Relaxed structures from a DFT study of an adatom of Hf on free-standing monolayer 2H-MoSe2

They can include metastable forms and reference structures, such as a clean host or a free molecule. Learned potentials proposed many of the starting structures, and made any amorphous part.

A slab (HfMo36Se72), relaxed in HSE06:
109
Lattice="19.6876 0 0 -9.8438 17.05 0 0 0 19" pbc="T T F"
Se 3.322 1.917 7.217
Se 6.591 1.904 7.233
Se 4.945 4.755 7.233
Se 8.238 4.756 7.247
Se 3.282 7.595 7.238
Se -1.625 16.095 7.238
Se 9.881 1.905 7.263
Se 13.174 1.903 7.348
Se 1.632 4.736 7.279
Se 11.515 4.744 7.3
Se -3.291 7.557 7.323
Se -0.018 7.561 7.284
Se 6.59 7.605 7.263
Se 9.866 7.6 7.301
Se 13.128 7.58 7.325
Se -4.944 10.421 7.323
Se -1.658 10.409 7.284
Se 1.637 10.422 7.267
Se 4.933 10.438 7.284
Se 8.235 10.457 7.349
Se -3.304 13.254 7.284
Se 0.001 13.256 7.267
Se 3.306 13.275 7.316
Se -4.926 16.094 7.279
Se 1.663 16.103 7.284
Se -0.015 1.9 7.405
Se -1.658 4.687 7.377
Se 14.785 4.7 7.367
Se 11.463 10.454 7.367
Se -6.614 13.271 7.377
Se -8.206 16.088 7.406
Se 16.438 1.808 7.513
Se 6.609 13.308 7.462
Se 9.784 13.331 7.514
Se 4.986 16.119 7.461
Se 8.258 16.134 7.722
Mo 6.596 0.01 8.885
Mo 9.838 -0.001 8.906
Mo 3.325 0.107 8.906
Mo 1.755 2.824 8.905
Mo 4.949 2.857 8.889
Mo 8.222 2.856 8.891
Mo 3.307 5.707 8.884
Mo 6.584 5.692 8.891
Mo 9.855 5.689 8.931
Mo -1.639 8.526 8.946
Mo 1.642 8.521 8.909
Mo 4.918 8.52 8.906
Mo -3.279 11.368 8.947
Mo -0.008 11.362 8.918
Mo 3.267 11.356 8.936
Mo -1.643 14.211 8.909
Mo 1.625 14.201 8.936
Mo 13.077 0.007 8.991
Mo 11.49 2.849 8.951
Mo -3.283 5.689 9.005
Mo -0.001 5.69 8.96
Mo 13.129 5.686 8.979
Mo -4.92 8.526 8.972
Mo 8.213 8.526 8.952
Mo 11.489 8.527 8.979
Mo 6.544 11.322 8.991
Mo -6.558 11.362 9.005
Mo -4.916 14.204 8.96
Mo 0.185 0.109 9.149
Mo 14.766 2.838 9.062
Mo -1.642 2.863 9.104
Mo 9.841 11.368 9.062
Mo -8.186 14.195 9.105
Mo 4.873 14.18 9.056
Mo 8.145 14.167 9.26
Mo 6.499 17.02 9.259
Se 6.589 1.907 10.532
Se 1.71 4.751 10.545
Se 4.946 4.753 10.532
Se -4.873 16.154 10.547
Se 3.366 1.943 10.613
Se 9.825 1.894 10.561
Se 8.201 4.735 10.554
Se 11.467 4.74 10.603
Se -3.27 7.605 10.625
Se 0.021 7.594 10.589
Se 3.285 7.572 10.553
Se 6.553 7.561 10.561
Se 9.839 7.561 10.604
Se 13.129 7.58 10.626
Se -4.892 10.415 10.625
Se -1.631 10.425 10.589
Se 1.623 10.402 10.569
Se 4.875 10.361 10.594
Se 3.195 13.211 10.629
Se -3.256 13.271 10.589
Se -0.024 13.254 10.569
Se -1.643 16.109 10.553
Se 1.567 16.091 10.594
Se 13.07 1.901 10.653
Se -1.625 4.819 10.67
Se 14.751 4.769 10.665
Se 8.181 10.367 10.654
Se 11.507 10.39 10.665
Se 6.419 13.085 10.725
Se -6.483 13.233 10.671
Se 4.698 16.067 10.724
Se 16.387 1.947 10.785
Se 0.072 2.102 10.809
Se 9.88 13.217 10.786
Se -7.986 16.063 10.807
Se 7.478 15.685 11.334
Hf 9.536 16.872 11.783

A slab (HfMo36Se72, net moment 4 μB), relaxed in HSE06:
109
Lattice="19.6876 0 0 -9.8438 17.05 0 0 0 19" pbc="T T F"
Se 3.281 1.899 7.008
Se 6.559 1.897 6.988
Se 9.842 1.896 6.978
Se 13.125 1.897 6.986
Se 16.402 1.901 7.002
Se -1.641 4.725 7.007
Se 1.641 4.724 7.009
Se 4.92 4.735 6.996
Se 8.201 4.74 6.98
Se 11.483 4.74 6.978
Se 14.766 4.737 6.992
Se -3.28 7.575 6.988
Se 0.001 7.564 7
Se 3.28 7.575 6.991
Se 6.562 7.582 6.987
Se 9.843 7.584 6.983
Se 13.124 7.582 6.984
Se -4.922 10.42 6.987
Se -1.639 10.415 6.988
Se 1.642 10.415 6.989
Se 4.923 10.42 6.991
Se 8.207 10.429 6.999
Se 11.48 10.429 6.997
Se -6.569 13.266 7.011
Se -3.287 13.262 6.992
Se 0.002 13.258 6.984
Se 3.29 13.263 6.995
Se 6.572 13.267 7.013
Se 9.843 13.271 7.023
Se -4.925 16.104 7.002
Se -1.641 16.101 6.981
Se 1.642 16.101 6.981
Se 4.925 16.105 7.001
Se -0.001 1.86 7.075
Se -8.204 16.108 7.055
Se 8.208 16.113 7.059
Mo 6.574 0.002 8.638
Mo 9.844 0 8.629
Mo 13.115 0.003 8.638
Mo 8.205 2.845 8.63
Mo 11.48 2.845 8.629
Mo 14.755 2.845 8.649
Mo -3.285 5.688 8.645
Mo 3.284 5.689 8.648
Mo 6.566 5.687 8.636
Mo 9.843 5.686 8.629
Mo 13.12 5.687 8.633
Mo -4.921 8.525 8.636
Mo -1.642 8.523 8.641
Mo 1.642 8.523 8.643
Mo 4.921 8.525 8.64
Mo 8.204 8.526 8.638
Mo 11.483 8.526 8.636
Mo -6.557 11.359 8.645
Mo -3.278 11.364 8.638
Mo 0.001 11.364 8.637
Mo 3.28 11.365 8.641
Mo 6.558 11.36 8.649
Mo -1.637 14.207 8.634
Mo 1.639 14.208 8.635
Mo 3.307 0.022 8.667
Mo 16.377 0.031 8.662
Mo 1.679 2.846 8.675
Mo 4.93 2.843 8.652
Mo 18.003 2.845 8.67
Mo 0 5.674 8.659
Mo 9.845 11.367 8.66
Mo -4.917 14.206 8.655
Mo 4.921 14.209 8.656
Mo 8.205 14.192 8.686
Mo 11.486 14.193 8.685
Mo 9.854 17.002 8.717
Se -0.003 1.928 10.346
Se 3.31 1.905 10.329
Se 6.58 1.896 10.29
Se 9.843 1.896 10.278
Se 13.107 1.898 10.289
Se 16.373 1.909 10.327
Se 4.934 4.745 10.294
Se 8.208 4.738 10.282
Se 11.48 4.738 10.28
Se 14.752 4.746 10.291
Se -1.657 4.752 10.309
Se 1.655 4.754 10.312
Se -3.285 7.583 10.292
Se -0.001 7.581 10.295
Se 3.284 7.584 10.295
Se 6.564 7.578 10.287
Se 9.844 7.575 10.284
Se 13.123 7.578 10.284
Se -4.913 10.412 10.291
Se -1.638 10.419 10.289
Se 1.638 10.42 10.29
Se 4.914 10.413 10.294
Se 8.2 10.41 10.298
Se 11.49 10.409 10.297
Se -6.539 13.233 10.31
Se 6.542 13.236 10.312
Se 9.845 13.246 10.335
Se -3.269 13.257 10.292
Se 0.001 13.26 10.285
Se 3.272 13.259 10.293
Se -4.887 16.104 10.303
Se -1.631 16.102 10.284
Se 1.632 16.103 10.284
Se 4.891 16.108 10.303
Se -8.083 16.045 10.449
Se 8.108 16.064 10.416
Hf 9.859 16.981 12.022

A slab (HfMo36Se72), relaxed in HSE06:
109
Lattice="19.6876 0 0 -9.8438 17.05 0 0 0 19" pbc="T T F"
Se 3.288 1.894 7.303
Se 6.578 1.897 7.269
Se 9.875 1.901 7.287
Se 4.935 4.744 7.264
Se 8.229 4.746 7.273
Se 11.511 4.738 7.317
Se 1.636 4.761 7.297
Se -3.293 7.564 7.334
Se -0.018 7.573 7.301
Se 3.282 7.599 7.261
Se 6.584 7.595 7.281
Se 9.862 7.591 7.315
Se 13.127 7.575 7.337
Se -4.942 10.419 7.336
Se -1.657 10.416 7.3
Se 1.638 10.428 7.284
Se 4.93 10.437 7.299
Se -3.303 13.256 7.31
Se 0.002 13.261 7.288
Se 3.307 13.278 7.336
Se -4.92 16.092 7.313
Se -1.627 16.097 7.271
Se 1.665 16.104 7.306
Se 13.171 1.901 7.366
Se -0.027 1.959 7.398
Se -1.663 4.707 7.388
Se 14.782 4.701 7.378
Se 8.229 10.444 7.359
Se 11.466 10.442 7.377
Se -6.606 13.26 7.391
Se -8.188 16.059 7.43
Se 16.438 1.811 7.523
Se 6.605 13.298 7.463
Se 9.79 13.309 7.516
Se 4.992 16.119 7.473
Se 8.294 16.139 7.756
Mo 6.596 0.004 8.926
Mo 9.843 -0.001 8.932
Mo 8.217 2.848 8.92
Mo 4.946 2.855 8.927
Mo 3.303 5.717 8.915
Mo 6.577 5.688 8.916
Mo 9.852 5.684 8.949
Mo 1.64 8.53 8.928
Mo 4.919 8.522 8.925
Mo -0.007 11.366 8.937
Mo -1.64 14.209 8.935
Mo 3.341 0.026 8.986
Mo 13.086 0.004 9.009
Mo 11.488 2.846 8.971
Mo 1.696 2.896 8.964
Mo -3.288 5.7 9.017
Mo 0.003 5.706 8.978
Mo 13.128 5.683 8.992
Mo -4.921 8.526 8.985
Mo -1.643 8.532 8.961
Mo 8.209 8.517 8.966
Mo 11.488 8.519 8.991
Mo 6.541 11.32 9.004
Mo -6.554 11.354 9.019
Mo -3.281 11.365 8.964
Mo 3.268 11.358 8.953
Mo -4.914 14.205 8.988
Mo 1.627 14.202 8.957
Mo 0.254 0.189 9.126
Mo 14.765 2.841 9.075
Mo -1.648 2.884 9.111
Mo 9.84 11.35 9.07
Mo 4.882 14.181 9.071
Mo 11.503 14.159 9.116
Mo 8.15 14.134 9.25
Mo 6.506 17.025 9.261
Se 3.345 1.943 10.618
Se 6.587 1.906 10.57
Se 9.827 1.893 10.587
Se 8.2 4.734 10.577
Se 11.468 4.738 10.62
Se 1.702 4.808 10.597
Se 4.942 4.755 10.564
Se -3.274 7.61 10.64
Se 0.015 7.608 10.606
Se 3.286 7.589 10.576
Se 6.551 7.56 10.581
Se 9.838 7.557 10.618
Se 13.128 7.576 10.639
Se -4.894 10.41 10.641
Se -1.632 10.427 10.606
Se 1.624 10.409 10.588
Se 4.877 10.365 10.611
Se 3.204 13.215 10.646
Se -3.254 13.262 10.611
Se -0.019 13.254 10.592
Se -4.84 16.124 10.61
Se -1.63 16.104 10.583
Se 1.579 16.091 10.616
Se 13.073 1.901 10.669
Se -1.635 4.834 10.684
Se 14.751 4.771 10.678
Se 8.177 10.359 10.664
Se 11.506 10.379 10.676
Se 6.427 13.084 10.74
Se -6.486 13.216 10.694
Se 4.719 16.07 10.74
Se 16.384 1.947 10.794
Se 0.068 2.167 10.822
Se 9.871 13.187 10.792
Se -7.954 16.033 10.815
Se 7.518 15.688 11.338
Hf 9.552 16.908 11.739

A slab (HfMo36Se72, charge -1, net moment 1 μB), relaxed in r2SCAN+rVV10:
109
Lattice="19.822 0 0 -9.911 17.1663 0 0 0 19" pbc="T T F"
Se 6.591 1.899 7.322
Se 9.925 1.91 7.333
Se 1.635 4.82 7.341
Se 4.941 4.758 7.322
Se 8.263 4.77 7.326
Se 6.617 7.639 7.333
Se 3.304 7.659 7.314
Se -1.657 10.487 7.342
Se 1.659 10.506 7.329
Se 4.972 10.518 7.349
Se 0.017 13.349 7.329
Se -4.919 16.171 7.341
Se -1.626 16.198 7.314
Se 1.684 16.212 7.349
Se 3.246 1.873 7.408
Se 13.245 1.913 7.413
Se 14.87 4.741 7.426
Se -1.687 4.767 7.441
Se 11.573 4.768 7.364
Se -3.318 7.622 7.38
Se -0.018 7.637 7.351
Se 9.916 7.638 7.364
Se 13.208 7.625 7.384
Se -4.969 10.48 7.38
Se 8.28 10.514 7.414
Se 11.541 10.506 7.427
Se -6.626 13.321 7.441
Se -3.306 13.331 7.351
Se 3.346 13.375 7.386
Se -0.076 2.018 7.463
Se 6.668 13.41 7.516
Se -8.201 16.09 7.463
Se 5.037 16.235 7.516
Se 16.534 1.848 7.57
Se 9.868 13.394 7.57
Se 8.473 16.335 7.942
Mo 4.951 2.858 8.989
Mo 8.252 2.855 8.975
Mo 11.549 2.863 9.022
Mo 6.599 5.718 8.975
Mo 9.904 5.717 9.004
Mo 13.202 5.723 9.045
Mo 0.001 5.767 9.041
Mo 3.312 5.767 8.978
Mo -1.655 8.6 9.015
Mo 1.652 8.602 8.985
Mo 4.952 8.59 8.983
Mo 8.254 8.569 9.023
Mo 11.558 8.571 9.046
Mo 14.864 8.581 9.038
Mo -3.29 11.432 9.015
Mo 0.003 11.445 8.989
Mo 3.298 11.442 9.008
Mo -4.915 14.283 9.041
Mo -1.635 14.295 8.985
Mo 1.648 14.301 9.008
Mo -3.26 17.15 8.978
Mo 0.005 17.159 8.982
Mo 13.177 -0.001 9.063
Mo 14.843 2.869 9.128
Mo 1.615 2.994 9.05
Mo -3.321 5.755 9.075
Mo -6.587 11.412 9.075
Mo 6.588 11.411 9.064
Mo 9.907 11.419 9.129
Mo 4.931 14.291 9.128
Mo -6.51 17.067 9.051
Mo 0.546 0.315 9.169
Mo 18.109 2.95 9.181
Mo 11.61 14.206 9.181
Mo 16.44 0.005 9.31
Mo 8.225 14.234 9.31
Se 6.607 1.903 10.631
Se 9.88 1.899 10.645
Se 4.952 4.769 10.631
Se 8.238 4.755 10.636
Se 6.585 7.606 10.645
Se 3.308 7.656 10.641
Se -1.626 16.203 10.641
Se 3.309 1.91 10.65
Se 13.145 1.912 10.726
Se 11.532 4.766 10.679
Se 14.834 4.811 10.738
Se 1.701 4.888 10.692
Se 9.894 7.602 10.68
Se 13.21 7.626 10.699
Se -3.301 7.673 10.702
Se 0.012 7.68 10.671
Se 4.915 10.447 10.677
Se 8.229 10.427 10.727
Se 11.584 10.441 10.739
Se -4.916 10.47 10.702
Se -1.632 10.501 10.667
Se 1.643 10.49 10.651
Se -3.253 13.336 10.671
Se -0.004 13.343 10.651
Se 3.24 13.314 10.705
Se -4.826 16.194 10.692
Se 1.595 16.199 10.676
Se -1.666 4.905 10.762
Se 6.488 13.194 10.809
Se -6.495 13.27 10.763
Se 4.759 16.188 10.809
Se 16.457 1.977 10.861
Se 0.017 2.262 10.938
Se 9.941 13.263 10.861
Se -7.942 16.049 10.936
Se 7.64 15.855 11.348
Hf 9.713 17.05 11.686

A slab (HfMo36Se72, charge -1, net moment 1 μB), relaxed in r2SCAN+rVV10:
109
Lattice="19.822 0 0 -9.911 17.1663 0 0 0 19" pbc="T T F"
Se 3.333 1.924 7.255
Se 6.625 1.912 7.261
Se 9.941 1.914 7.285
Se 1.641 4.773 7.307
Se 4.969 4.78 7.261
Se 8.285 4.782 7.271
Se 11.588 4.773 7.319
Se -3.313 7.612 7.343
Se -0.018 7.617 7.307
Se 3.301 7.647 7.26
Se 9.929 7.647 7.319
Se 13.217 7.629 7.342
Se 6.628 7.65 7.284
Se -4.974 10.489 7.342
Se -1.667 10.481 7.304
Se 1.646 10.493 7.286
Se 4.962 10.507 7.3
Se -3.323 13.341 7.306
Se 0 13.344 7.286
Se 3.325 13.364 7.333
Se -4.957 16.2 7.306
Se -1.637 16.2 7.26
Se 1.67 16.209 7.301
Se -0.03 1.948 7.41
Se 13.257 1.914 7.365
Se -1.671 4.735 7.392
Se 14.882 4.735 7.383
Se 8.286 10.522 7.363
Se 11.543 10.519 7.382
Se -6.646 13.35 7.392
Se -8.238 16.164 7.408
Se 16.548 1.832 7.52
Se 6.646 13.393 7.461
Se 9.861 13.414 7.518
Se 5.012 16.225 7.462
Se 8.359 16.27 7.788
Mo 6.647 0.002 8.917
Mo 3.342 0.083 8.945
Mo 1.745 2.855 8.946
Mo 4.975 2.872 8.926
Mo 8.272 2.87 8.921
Mo 6.622 5.728 8.921
Mo 3.326 5.754 8.917
Mo 1.651 8.584 8.938
Mo 4.948 8.579 8.933
Mo -0.008 11.439 8.946
Mo -1.651 14.304 8.938
Mo -0.006 17.161 8.933
Mo 13.166 -0.002 9.011
Mo 11.564 2.866 8.976
Mo -3.308 5.734 9.031
Mo -0.004 5.737 8.991
Mo 9.918 5.725 8.957
Mo 13.215 5.725 9.003
Mo -4.954 8.583 8.998
Mo -1.65 8.588 8.975
Mo 8.264 8.58 8.975
Mo 11.566 8.58 9.002
Mo -6.599 11.433 9.03
Mo -3.298 11.442 8.974
Mo 3.287 11.433 8.959
Mo 6.583 11.401 9.01
Mo -4.944 14.293 8.99
Mo 1.635 14.296 8.96
Mo -1.671 2.906 9.126
Mo 14.863 2.859 9.081
Mo 9.908 11.441 9.079
Mo -8.23 14.265 9.126
Mo 4.91 14.278 9.073
Mo 0.3 0.171 9.152
Mo 8.2 14.236 9.254
Mo 6.52 17.148 9.256
Se 6.628 1.913 10.572
Se 9.89 1.903 10.595
Se 1.717 4.794 10.588
Se 4.972 4.782 10.572
Se 8.254 4.764 10.59
Se 11.544 4.769 10.634
Se 3.306 7.631 10.591
Se 6.595 7.613 10.594
Se 9.902 7.612 10.633
Se 0.02 7.652 10.626
Se 4.909 10.437 10.624
Se -1.641 10.496 10.625
Se 1.635 10.477 10.604
Se -0.02 13.343 10.603
Se -3.275 13.356 10.625
Se -1.649 16.213 10.591
Se 1.583 16.198 10.625
Se -4.902 16.256 10.586
Se 3.378 1.95 10.659
Se 13.159 1.909 10.679
Se 14.848 4.799 10.694
Se -1.646 4.86 10.709
Se 13.216 7.63 10.657
Se -3.295 7.659 10.658
Se 8.234 10.44 10.678
Se -4.926 10.482 10.658
Se 11.58 10.458 10.693
Se -6.525 13.309 10.708
Se 3.224 13.304 10.656
Se 16.491 1.951 10.809
Se 6.47 13.181 10.751
Se 9.935 13.303 10.807
Se 4.741 16.177 10.753
Se 0.049 2.157 10.878
Se -8.021 16.127 10.882
Se 7.574 15.814 11.339
Hf 9.631 17.005 11.745

A slab (HfMo36Se72, charge -1, net moment 1 μB), relaxed in r2SCAN+rVV10:
109
Lattice="19.822 0 0 -9.911 17.1663 0 0 0 19" pbc="T T F"
Se 6.602 1.897 7.142
Se 9.916 1.897 7.142
Se 4.948 4.764 7.134
Se 8.259 4.763 7.121
Se 11.57 4.764 7.133
Se 3.293 7.629 7.142
Se 6.603 7.631 7.121
Se 9.915 7.631 7.121
Se 13.226 7.629 7.142
Se 4.95 10.499 7.142
Se 8.259 10.498 7.133
Se 11.569 10.499 7.142
Se 3.29 1.899 7.187
Se 13.228 1.899 7.187
Se 1.638 4.76 7.188
Se 14.88 4.76 7.188
Se -3.294 7.608 7.17
Se -0.009 7.608 7.17
Se -4.952 10.492 7.151
Se -1.651 10.483 7.158
Se 1.649 10.492 7.151
Se -6.62 13.37 7.169
Se -3.309 13.355 7.158
Se 0.006 13.355 7.158
Se 3.318 13.37 7.169
Se 6.607 13.367 7.188
Se 9.912 13.367 7.188
Se -4.978 16.214 7.17
Se -1.651 16.208 7.151
Se 1.675 16.215 7.17
Se -0.002 1.906 7.296
Se 16.52 1.906 7.295
Se -1.652 4.676 7.283
Se 8.26 16.212 7.292
Se -8.338 16.258 7.283
Se 5.036 16.259 7.284
Mo 4.971 2.868 8.807
Mo 8.259 2.859 8.786
Mo 11.548 2.868 8.807
Mo 3.318 5.731 8.807
Mo 6.61 5.723 8.778
Mo 9.908 5.723 8.778
Mo 13.201 5.731 8.807
Mo -4.951 8.586 8.81
Mo -1.652 8.582 8.825
Mo 1.648 8.586 8.81
Mo 4.955 8.583 8.786
Mo 8.259 8.579 8.778
Mo 11.564 8.583 8.786
Mo -6.602 11.446 8.81
Mo -3.303 11.444 8.81
Mo 0 11.444 8.81
Mo 3.299 11.446 8.81
Mo 6.607 11.427 8.807
Mo 9.912 11.427 8.807
Mo -4.956 14.305 8.825
Mo -1.651 14.304 8.81
Mo 1.653 14.305 8.825
Mo -3.303 17.16 8.81
Mo 0 17.16 8.81
Mo 3.325 0.009 8.859
Mo 13.194 0.009 8.859
Mo 1.706 2.891 8.874
Mo 14.812 2.891 8.874
Mo 0.018 5.735 8.859
Mo 16.5 5.735 8.859
Mo 8.259 14.243 8.875
Mo 4.953 14.282 8.859
Mo 11.566 14.282 8.859
Mo 16.615 0.053 8.962
Mo 19.727 0.051 8.962
Mo 18.169 2.754 8.963
Se 8.259 4.773 10.434
Se 6.612 7.627 10.434
Se 9.907 7.627 10.434
Se 3.378 1.915 10.507
Se 6.626 1.911 10.456
Se 9.893 1.911 10.456
Se 13.14 1.916 10.507
Se -1.652 4.779 10.515
Se 1.697 4.828 10.507
Se 4.98 4.782 10.455
Se 11.539 4.782 10.455
Se 14.822 4.828 10.507
Se 3.316 7.642 10.456
Se 13.202 7.642 10.456
Se -3.308 7.654 10.493
Se 0.004 7.654 10.493
Se -4.954 10.491 10.467
Se -1.651 10.496 10.471
Se 1.651 10.491 10.467
Se 4.95 10.472 10.455
Se 8.259 10.462 10.455
Se 11.569 10.472 10.456
Se -6.587 13.335 10.493
Se -3.298 13.348 10.471
Se -0.005 13.348 10.471
Se 3.284 13.335 10.493
Se 6.578 13.282 10.507
Se 9.941 13.282 10.507
Se -8.251 16.207 10.514
Se -4.931 16.203 10.493
Se -1.652 16.21 10.467
Se 1.629 16.203 10.493
Se 4.948 16.208 10.514
Se 0.231 2.04 10.803
Se 16.289 2.04 10.803
Se 8.26 15.948 10.799
Hf 18.171 0.954 11.879

A slab (HfMo36Se72, charge -1, net moment 5 μB), relaxed in r2SCAN+rVV10:
109
Lattice="19.822 0 0 -9.911 17.1663 0 0 0 19" pbc="T T F"
Se 3.302 1.907 7.03
Se 6.601 1.905 7.019
Se 9.911 1.904 7.012
Se 13.221 1.905 7.019
Se 16.519 1.908 7.031
Se -1.65 4.765 7.029
Se 1.651 4.766 7.028
Se 4.951 4.764 7.019
Se 8.257 4.766 7.009
Se 11.565 4.766 7.009
Se 14.872 4.764 7.019
Se -3.299 7.63 7.012
Se 0.001 7.623 7.022
Se 3.301 7.631 7.013
Se 6.606 7.63 7.01
Se 9.911 7.63 7.008
Se 13.218 7.629 7.01
Se -4.951 10.491 7.01
Se -1.649 10.49 7.013
Se 1.652 10.491 7.013
Se 4.953 10.492 7.012
Se 8.261 10.495 7.016
Se 11.563 10.495 7.015
Se -6.608 13.354 7.024
Se -3.308 13.354 7.019
Se 0.001 13.35 7.013
Se 3.31 13.355 7.021
Se 6.611 13.355 7.026
Se 9.912 13.352 7.027
Se -4.959 16.214 7.026
Se -1.652 16.209 7.012
Se 1.652 16.209 7.013
Se 4.96 16.214 7.028
Se 0 1.899 7.085
Se -8.268 16.217 7.083
Se 8.269 16.219 7.085
Mo 0.003 0.002 8.718
Mo 3.329 0.019 8.697
Mo 16.492 0.02 8.698
Mo 1.681 2.875 8.699
Mo 4.957 2.862 8.684
Mo 8.26 2.861 8.668
Mo 11.562 2.86 8.668
Mo 14.864 2.862 8.684
Mo 18.14 2.874 8.7
Mo -3.305 5.732 8.676
Mo 0.001 5.723 8.688
Mo 3.306 5.733 8.676
Mo 6.609 5.723 8.668
Mo 9.911 5.721 8.664
Mo 13.214 5.723 8.667
Mo -4.952 8.584 8.667
Mo -1.651 8.587 8.672
Mo 1.653 8.587 8.673
Mo 4.954 8.585 8.668
Mo 8.259 8.581 8.666
Mo 11.564 8.581 8.665
Mo -6.599 11.437 8.672
Mo -3.3 11.442 8.67
Mo 0.001 11.444 8.671
Mo 3.301 11.443 8.672
Mo 6.601 11.438 8.673
Mo 9.912 11.44 8.68
Mo -4.954 14.304 8.684
Mo -1.648 14.303 8.671
Mo 1.649 14.303 8.672
Mo 4.956 14.304 8.686
Mo 8.264 14.272 8.696
Mo 11.56 14.271 8.695
Mo -3.294 17.163 8.675
Mo 0 17.162 8.669
Mo 3.295 17.162 8.676
Se 6.616 1.907 10.331
Se 9.911 1.906 10.324
Se 13.206 1.907 10.332
Se -1.665 4.792 10.347
Se 1.667 4.792 10.347
Se 4.961 4.776 10.331
Se 8.261 4.769 10.322
Se 11.562 4.769 10.322
Se 14.862 4.776 10.332
Se -3.304 7.638 10.33
Se 0.001 7.637 10.333
Se 3.306 7.639 10.331
Se 6.608 7.63 10.323
Se 9.912 7.628 10.321
Se 13.216 7.63 10.322
Se -4.948 10.485 10.328
Se -1.649 10.492 10.33
Se 1.651 10.492 10.33
Se 4.951 10.486 10.33
Se 8.257 10.482 10.329
Se 11.568 10.482 10.328
Se -6.593 13.326 10.343
Se -3.298 13.347 10.331
Se 0 13.349 10.33
Se 3.299 13.348 10.332
Se 6.596 13.328 10.345
Se -4.929 16.212 10.344
Se -1.645 16.208 10.33
Se 1.644 16.209 10.331
Se 4.93 16.212 10.346
Se 3.319 1.916 10.365
Se 16.502 1.916 10.366
Se 9.912 13.331 10.362
Se 0 2.016 10.486
Se -8.168 16.157 10.482
Se 8.168 16.158 10.484
Hf 0 -0.001 11.992

A slab (HfMo36Se72, charge -1, net moment 3 μB), relaxed in r2SCAN+rVV10:
109
Lattice="19.822 0 0 -9.911 17.1663 0 0 0 19" pbc="T T F"
Se 4.951 4.762 7.135
Se 8.265 4.759 7.125
Se 3.29 7.635 7.144
Se 6.605 7.631 7.12
Se 9.922 7.63 7.127
Se 4.946 10.502 7.145
Se 8.263 10.498 7.139
Se 3.293 1.894 7.199
Se 6.606 1.891 7.153
Se 9.921 1.891 7.158
Se 13.239 1.893 7.216
Se 1.636 4.766 7.198
Se 11.579 4.759 7.152
Se 14.89 4.757 7.215
Se -3.293 7.606 7.202
Se -0.015 7.604 7.195
Se 13.234 7.63 7.16
Se -4.951 10.496 7.177
Se -1.655 10.485 7.184
Se 1.644 10.495 7.167
Se 11.577 10.5 7.158
Se -6.627 13.378 7.201
Se -3.315 13.357 7.187
Se 0.004 13.357 7.183
Se 3.32 13.377 7.197
Se 6.606 13.371 7.204
Se 9.917 13.365 7.204
Se -4.992 16.214 7.198
Se -1.655 16.206 7.174
Se 1.678 16.214 7.202
Se -0.002 1.913 7.32
Se -1.657 4.677 7.325
Se -8.367 16.268 7.342
Se 5.03 16.257 7.324
Se 16.559 1.884 7.394
Se 8.258 16.228 7.354
Mo 4.976 2.871 8.814
Mo 8.261 2.859 8.795
Mo 11.549 2.863 8.827
Mo 3.324 5.738 8.809
Mo 6.613 5.723 8.777
Mo 9.909 5.723 8.785
Mo 13.205 5.733 8.828
Mo -4.951 8.59 8.835
Mo 1.651 8.586 8.822
Mo 4.956 8.583 8.786
Mo 8.261 8.576 8.779
Mo 11.565 8.581 8.798
Mo -6.602 11.448 8.835
Mo -3.304 11.446 8.838
Mo -0.002 11.445 8.833
Mo 3.301 11.442 8.823
Mo 6.604 11.421 8.812
Mo 9.914 11.421 8.82
Mo -1.654 14.305 8.837
Mo -3.307 17.161 8.83
Mo -0.005 17.161 8.833
Mo 3.318 0.018 8.889
Mo 13.194 0.005 8.901
Mo 1.717 2.897 8.879
Mo 14.803 2.901 8.906
Mo 0.017 5.731 8.888
Mo 16.499 5.739 8.9
Mo -1.651 8.586 8.852
Mo 8.267 14.225 8.889
Mo -4.961 14.308 8.855
Mo 1.649 14.303 8.852
Mo 4.955 14.287 8.894
Mo 11.555 14.273 8.895
Mo 19.695 0.109 9.031
Mo -1.586 2.788 9.044
Mo 6.671 17.153 9.055
Se 8.258 4.776 10.44
Se 6.613 7.625 10.434
Se 9.904 7.625 10.441
Se 3.388 1.932 10.523
Se 6.627 1.918 10.467
Se 9.889 1.915 10.473
Se 13.133 1.923 10.539
Se 1.719 4.835 10.518
Se 4.986 4.787 10.457
Se 11.534 4.784 10.468
Se 14.812 4.832 10.54
Se 3.325 7.643 10.461
Se 13.198 7.644 10.475
Se -3.31 7.665 10.524
Se 0.015 7.657 10.512
Se -4.957 10.493 10.493
Se -1.65 10.5 10.498
Se 1.655 10.488 10.482
Se 4.954 10.465 10.463
Se 8.257 10.452 10.46
Se 11.565 10.466 10.472
Se -6.592 13.334 10.524
Se -0.008 13.346 10.497
Se 3.284 13.323 10.514
Se 6.585 13.261 10.523
Se 9.933 13.263 10.533
Se -3.3 13.35 10.499
Se -8.267 16.217 10.546
Se -4.937 16.211 10.519
Se -1.658 16.214 10.49
Se 1.615 16.201 10.522
Se -1.646 4.813 10.573
Se 4.907 16.18 10.584
Se 16.288 2.033 10.832
Se 0.255 2.099 10.859
Se 8.208 15.896 10.868
Hf 18.196 0.939 11.88
